Relaxed structures: In0.5Al0.3125Ga0.1875Sb/GaSb on GaSb(001)

Each layer is strained to the substrate's lattice, and an alloy is one quasirandom cell.

Bulk In0.5Al0.3125Ga0.1875Sb, strained in its (001) plane (5 Al, 3 Ga, 8 In and 16 Sb atoms), relaxed in r2SCAN+rVV10:
32
Lattice="8.6394 0 0 0 8.6394 0 0 0 13.1042" pbc="T T T"
Al 0.035 4.365 0.868
Al 4.29 4.356 0.868
In 0.03 8.603 0.86
Al 4.284 8.595 0.867
Sb 6.481 4.42 2.368
Sb 2.164 4.327 2.466
Sb 6.387 8.54 2.461
Sb 2.25 8.632 2.557
Ga 6.449 6.449 4.043
Ga 2.186 6.452 4.045
Al 2.191 2.186 4.054
In 6.447 2.189 4.056
Sb 8.637 6.476 5.519
Sb 0.095 2.156 5.639
Sb 4.317 6.389 5.614
Sb 4.219 2.25 5.74
In 0.037 4.359 7.324
Al 4.284 4.36 7.321
In 0.041 8.594 7.326
In 4.285 8.597 7.322
Sb 6.387 4.323 8.899
Sb 6.483 0.004 9.006
Sb 2.255 4.421 9.018
Sb 2.164 8.542 9.122
In 2.195 2.193 10.699
In 6.443 2.199 10.693
Ga 2.192 6.448 10.693
In 6.447 6.447 10.687
Sb 0.096 6.386 12.272
Sb 8.637 2.26 12.393
Sb 4.222 6.474 12.37
Sb 4.321 2.157 12.497

A superlattice of the two layers (9 Al, 29 Ga, 10 In and 48 Sb atoms), relaxed in r2SCAN:
96
Lattice="8.6394 0 0 0 8.6394 0 0 0 37.9833" pbc="T T T"
Al 0.018 4.339 0.848
Al 4.305 4.336 0.846
In 0.019 8.626 0.893
Al 4.302 8.62 0.851
Sb 2.164 4.324 2.438
Sb 6.479 4.393 2.373
Sb 2.266 8.637 2.549
Sb 6.376 8.564 2.484
Ga 2.189 6.449 4.036
Ga 6.447 6.445 4.036
Al 2.194 2.193 4.052
In 6.443 2.194 4.099
Sb 8.638 6.471 5.52
Sb 4.316 6.386 5.62
Sb 0.107 2.157 5.656
Sb 4.206 2.256 5.763
In 0.04 4.36 7.346
Al 4.282 4.366 7.342
In 0.045 8.587 7.341
In 4.285 8.595 7.34
Sb 6.384 4.327 8.924
Sb 6.484 0.006 9.032
Sb 2.258 4.424 9.045
Sb 2.166 8.539 9.15
In 2.195 2.194 10.732
In 6.438 2.203 10.73
Ga 2.195 6.447 10.727
In 6.445 6.449 10.722
Sb 0.099 6.376 12.306
Sb 8.637 2.268 12.431
Sb 4.219 6.473 12.418
Sb 4.316 2.157 12.548
Al 0.04 4.367 14.025
Al 4.285 4.358 14.032
In 0.036 8.599 13.987
Al 4.279 8.593 14.03
Sb 6.484 4.435 15.527
Sb 2.161 4.33 15.648
Sb 6.405 8.523 15.596
Sb 2.231 8.629 15.715
Al 2.172 2.176 17.228
In 6.468 2.177 17.172
Ga 2.171 6.462 17.232
Ga 6.466 6.458 17.221
Sb 0.067 2.161 18.831
Sb 4.321 6.46 18.785
Sb 8.636 6.476 18.757
Sb 4.252 2.176 18.859
Ga 0.009 4.336 20.332
Ga 0.009 8.62 20.328
Ga 4.311 8.62 20.333
Ga 4.311 4.338 20.369
Sb 2.151 4.339 21.895
Sb 6.488 4.323 21.873
Sb 2.158 8.619 21.882
Sb 6.481 8.635 21.86
Ga 2.156 2.157 23.402
Ga 6.482 2.157 23.402
Ga 2.156 6.483 23.439
Ga 6.483 6.482 23.409
Sb 0 2.158 24.944
Sb 4.319 2.159 24.94
Sb 4.326 6.48 24.953
Sb 8.632 6.481 24.958
Ga 4.321 0.002 26.484
Ga 8.637 0.002 26.485
Ga 4.321 4.317 26.484
Ga 8.637 4.317 26.485
Sb 2.158 0 28.018
Sb 6.481 0.002 28.02
Sb 2.159 4.319 28.021
Sb 6.48 4.318 28.024
Ga 2.157 2.157 29.557
Ga 6.482 2.157 29.556
Ga 2.157 6.482 29.558
Ga 6.482 6.482 29.557
Sb 4.321 2.152 31.085
Sb 8.637 2.158 31.097
Sb 4.32 6.488 31.089
Sb 8.638 6.481 31.102
Ga 4.322 0.003 32.638
Ga 8.637 0.003 32.641
Ga 4.322 4.317 32.602
Ga 8.637 4.317 32.636
Sb 2.178 4.313 34.145
Sb 2.161 0.01 34.174
Sb 6.478 0.003 34.185
Sb 6.461 4.317 34.156
Ga 2.176 2.174 35.711
Ga 6.463 2.173 35.715
Ga 2.176 6.469 35.673
Ga 6.462 6.467 35.702
Sb 0.001 2.233 37.222
Sb 0.015 6.411 37.187
Sb 4.318 2.158 37.288
Sb 4.302 6.479 37.251
